Relaxed structures: I-42d MgGeP2(001) on C2/m BiSe2(100)

3 cells of MgGeP2(001) on 2 of BiSe2(100), with [1-10] along [010]; the film is strained by +2.4% and −0.4% in the plane and −1.4% along its normal. The learned potential PET-MAD placed the film on the substrate, for up to three pairs of terminations. DFT then relaxed up to 6 Å on each side of the interface, with the rest of the substrate held and the rest of the film rigid, and the same atoms of each slab alone.

The interface (32 Bi, 21 Ge, 21 Mg, 42 P and 64 Se atoms), relaxed in r2SCAN+rVV10:
180
Lattice="-8.3243 0 0 -4.1622 -12.1382 0 0 0 60.48" pbc="T T F"
Se -8.303 -11.641 7.606
Se -4.141 -11.641 7.606
Bi -10.932 -7.872 8.342
Bi -6.77 -7.872 8.342
Se -10.04 -5.537 8.813
Se -5.878 -5.537 8.813
Bi -6.217 -0.064 9.395
Bi -2.055 -0.064 9.395
Se -8.309 -2.194 9.565
Se -4.147 -2.194 9.565
Se -8.895 -8.065 10.215
Se -4.733 -8.065 10.215
Se -8.311 -10.218 11.205
Se -4.149 -10.218 11.205
Se -8.312 -3.223 11.714
Se -4.15 -3.223 11.714
Bi -6.222 -5.235 12.095
Bi -2.059 -5.235 12.095
Se -6.281 -0.433 12.795
Se -2.118 -0.433 12.795
Bi -10.405 -9.893 13.334
Bi -6.243 -9.893 13.334
Se -8.324 -6.965 13.485
Se -4.162 -6.965 13.485
Se -6.243 -4.004 14.566
Se -2.081 -4.004 14.566
Bi -8.324 -1.076 14.717
Bi -4.162 -1.076 14.717
Se -8.324 -10.545 15.288
Se -4.162 -10.545 15.288
Bi -8.324 -5.651 15.877
Bi -4.162 -5.651 15.877
Se -10.405 -7.713 16.216
Se -6.243 -7.713 16.216
Se -6.243 -0.873 16.87
Se -2.081 -0.873 16.87
Se -6.243 -3.046 17.836
Se -2.081 -3.046 17.836
Se -10.405 -8.345 18.49
Se -6.243 -8.345 18.49
Bi -8.324 -10.407 18.83
Bi -4.162 -10.407 18.83
Se -8.324 -5.513 19.418
Se -4.162 -5.513 19.418
Bi -8.324 -2.844 19.989
Bi -4.162 -2.844 19.989
Se -10.405 -12.054 20.14
Se -6.243 -12.054 20.14
Se -8.324 -9.093 21.222
Se -4.162 -9.093 21.222
Bi -10.405 -6.165 21.372
Bi -6.243 -6.165 21.372
Se -6.243 -3.496 21.943
Se -2.081 -3.496 21.943
Bi -10.405 -10.74 22.532
Bi -6.243 -10.74 22.532
Se -8.324 -0.664 22.872
Se -4.162 -0.664 22.872
Se -8.324 -5.962 23.526
Se -4.162 -5.962 23.526
Se -8.324 -8.136 24.491
Se -4.162 -8.136 24.491
Se -8.324 -1.296 25.145
Se -4.162 -1.296 25.145
Bi -6.243 -3.358 25.485
Bi -2.081 -3.358 25.485
Se -10.405 -10.602 26.074
Se -6.243 -10.602 26.074
Bi -10.405 -7.933 26.645
Bi -6.243 -7.933 26.645
Se -8.324 -5.005 26.795
Se -4.162 -5.005 26.795
Se -6.243 -2.044 27.877
Se -2.081 -2.044 27.877
Bi -8.324 -11.254 28.028
Bi -4.162 -11.254 28.028
Se -8.289 -8.552 28.609
Se -4.179 -8.542 28.657
Bi -8.332 -3.686 29.214
Bi -4.118 -3.648 29.289
Se -2.131 -5.874 29.584
Se -10.389 -11.373 30.149
Se -6.291 -11.404 30.11
Se -6.227 -5.188 30.452
Bi -3.666 -9.382 31.221
Bi -7.927 -9.673 31.464
Se -10.369 -7.161 31.574
Se -8.161 -1.634 31.676
Se -3.962 -2.042 31.769
Se -6.195 -7.666 32.427
Bi -6.122 -3.393 32.58
Se -6.356 -10.881 33.609
Se -8.557 -5.526 33.558
Bi -1.405 -1.715 33.807
P -10.034 -11.702 34.174
Se -9.682 -9.386 34.432
P -5.879 -8.804 34.374
Se -4.944 -5.486 34.49
P -9.506 -4.088 34.947
Mg -3.767 -0.288 35.416
Mg -3.562 -8.539 35.649
Ge -7.61 -0.466 35.562
Mg -7.14 -4.746 35.692
Ge -3.251 -4.577 35.843
Ge -7.693 -8.704 35.927
P -3.425 -2.505 36.904
P -7.162 -2.412 36.875
P -11.986 -10.736 36.981
P -3.139 -6.504 37.126
P -7.513 -10.627 37.17
P -7.637 -6.765 37.155
Mg -1.12 -2.572 38.112
Mg -9.785 -10.668 38.327
Ge -5.345 -2.487 38.3
Ge -5.497 -10.698 38.383
Ge -9.565 -6.616 38.444
Mg -5.372 -6.63 38.379
P -9.438 -4.645 39.65
P -5.536 -4.434 39.629
P -5.296 -8.776 39.692
P -9.717 -8.542 39.709
P -5.286 -0.644 39.69
P -1.393 -0.49 39.65
Mg -7.496 -8.627 40.933
Mg -3.334 -4.581 40.933
Mg -7.496 -0.535 40.933
Ge -3.337 -8.627 40.967
Ge -7.499 -4.581 40.967
Ge -3.337 -0.535 40.967
P -7.632 -10.764 42.284
P -11.521 -10.536 42.283
P -3.47 -6.718 42.284
P -7.359 -6.49 42.283
P -7.632 -2.672 42.284
P -3.196 -2.443 42.283
Mg -5.415 -10.648 43.547
Mg -9.577 -6.602 43.547
Mg -5.415 -2.556 43.547
Ge -9.577 -10.652 43.571
Ge -5.415 -6.606 43.571
Ge -1.253 -2.56 43.571
P -9.438 -8.744 44.89
P -5.557 -8.508 44.895
P -5.276 -4.698 44.89
P -9.719 -4.462 44.895
P -1.114 -0.652 44.89
P -5.557 -0.416 44.895
Ge -7.499 -8.627 46.185
Mg -3.334 -8.627 46.151
Mg -7.496 -4.581 46.151
Ge -3.337 -4.581 46.185
Ge -7.499 -0.535 46.185
Mg -3.334 -0.535 46.151
P -11.786 -10.756 47.48
P -7.387 -10.533 47.532
P -7.624 -6.71 47.48
P -3.224 -6.487 47.532
P -3.462 -2.664 47.48
P -7.387 -2.441 47.532
Ge -5.392 -10.661 48.755
Mg -9.629 -10.633 48.82
Ge -9.555 -6.615 48.755
Mg -5.467 -6.587 48.82
Ge -5.392 -2.569 48.755
Mg -1.305 -2.541 48.82
P -5.299 -8.778 50.121
P -9.461 -4.731 50.121
P -5.299 -0.685 50.121
P -9.648 -8.47 50.184
P -5.486 -4.424 50.184
P -1.324 -0.378 50.184
Ge -3.385 -8.098 51.222
Ge -7.547 -4.052 51.222
Ge -3.385 -0.006 51.222
Mg -7.435 -8.988 51.51
Mg -3.273 -4.942 51.51
Mg -7.435 -0.896 51.51
P -8.161 -10.917 52.886
P -3.999 -6.871 52.886
P -8.161 -2.825 52.886

The strained slab of I-42d MgGeP2(001) alone (21 Ge, 21 Mg and 42 P atoms), relaxed in r2SCAN+rVV10:
84
Lattice="-8.3243 0 0 -4.1622 -12.1382 0 0 0 32" pbc="T T F"
P -9.403 -11.951 6.943
P -1.691 -3.422 6.934
P -6.279 -9.605 7.286
Mg -3.23 -1.151 7.697
Ge -8.295 -8.769 8.158
Mg -4.056 -8.72 8.229
Mg -8.086 -4.5 8.16
Ge -6.782 -0.441 8.303
Ge -2.948 -4.399 8.443
P -6.919 -10.845 8.996
P -7.649 -6.722 9.312
P -3.18 -6.515 9.32
P -7.282 -2.426 9.399
P -11.661 -10.755 9.498
P -3.535 -2.631 9.695
Mg -9.284 -10.562 10.334
Mg -5.446 -6.522 10.632
Ge -5.313 -10.687 10.723
Ge -9.513 -6.584 10.71
Mg -1.185 -2.464 10.685
Ge -5.482 -2.514 10.873
P -5.243 -8.706 11.971
P -9.659 -8.529 11.974
P -9.422 -4.645 12.009
P -5.241 -0.483 11.987
P -5.529 -4.45 12.098
P -1.337 -0.395 12.09
Mg -7.463 -8.601 13.289
Ge -3.304 -8.601 13.323
Ge -7.466 -4.555 13.323
Mg -3.3 -4.555 13.289
Mg -7.463 -0.509 13.289
Ge -3.304 -0.509 13.323
P -7.599 -10.738 14.64
P -11.487 -10.51 14.639
P -3.436 -6.692 14.64
P -7.325 -6.464 14.639
P -7.599 -2.646 14.64
P -3.163 -2.417 14.639
Ge -9.543 -10.626 15.927
Mg -5.382 -10.622 15.904
Mg -9.544 -6.576 15.904
Ge -5.381 -6.58 15.927
Mg -5.382 -2.53 15.904
Ge -1.219 -2.534 15.927
P -9.405 -8.718 17.246
P -5.243 -4.672 17.246
P -1.081 -0.626 17.246
P -5.523 -8.482 17.251
P -9.685 -4.436 17.251
P -5.523 -0.39 17.251
Ge -7.466 -8.601 18.541
Mg -3.3 -8.601 18.507
Mg -7.463 -4.555 18.507
Ge -3.304 -4.555 18.541
Ge -7.466 -0.509 18.541
Mg -3.3 -0.509 18.507
P -11.753 -10.73 19.836
P -7.59 -6.684 19.836
P -3.428 -2.638 19.836
P -7.353 -10.507 19.888
P -3.191 -6.461 19.888
P -7.353 -2.415 19.888
Ge -5.359 -10.635 21.112
Ge -9.521 -6.589 21.112
Ge -5.359 -2.543 21.112
Mg -9.596 -10.607 21.176
Mg -5.434 -6.561 21.176
Mg -1.272 -2.515 21.176
P -5.265 -8.752 22.477
P -9.614 -8.444 22.541
P -9.427 -4.705 22.477
P -5.452 -4.398 22.541
P -5.265 -0.659 22.477
P -1.29 -0.352 22.541
Ge -7.514 -12.118 23.578
Ge -3.352 -8.072 23.578
Ge -7.514 -4.026 23.578
Mg -7.402 -8.962 23.866
Mg -3.239 -4.916 23.866
Mg -7.402 -0.87 23.866
P -8.127 -10.891 25.243
P -3.965 -6.845 25.243
P -8.127 -2.799 25.243
